Relaxed surfaces of Cs2LiTaO4 (Cmc21)

Miller indices refer to the conventional cell with roughly a = 6.3 Å, b = 12.5 Å, c = 8.3 Å. A slab's termination, or an adsorbate's site, needn't be the most stable one. Unless it was free, the lattice is the bulk crystal's, which may come from another functional.

A (010) slab (8 Cs, 4 Li, 16 O and 4 Ta atoms), relaxed in r2SCAN:
32
Lattice="6.2124 0 0 0 8.3547 0 0 0 27.51" pbc="T T F"
Cs 0 5.754 8.366
Cs 3.106 2.7 8.89
O 3.106 5.654 9.105
O 1.572 8.273 9.277
O 4.64 8.273 9.277
Li 0 0.892 9.383
O 0 2.791 9.512
Ta 3.106 7.371 9.793
Li 3.106 5.049 11.232
Ta 0 3.228 11.332
O 3.106 7.07 11.622
O 1.525 4.204 11.732
O 4.688 4.204 11.732
O 0 1.687 12.334
Cs 0 7.073 12.285
Cs 3.106 1.531 13.098
Cs 3.106 5.708 14.412
Cs 0 2.896 15.225
O 0 5.864 15.176
O 1.525 0.027 15.778
O 4.688 0.027 15.778
O 3.106 2.892 15.888
Ta 0 7.406 16.178
Li 3.106 0.872 16.278
Ta 3.106 3.193 17.717
O 0 6.969 17.998
Li 0 5.069 18.127
O 1.572 4.096 18.233
O 4.64 4.096 18.233
O 3.106 1.477 18.405
Cs 3.106 6.877 18.62
Cs 0 1.576 19.144
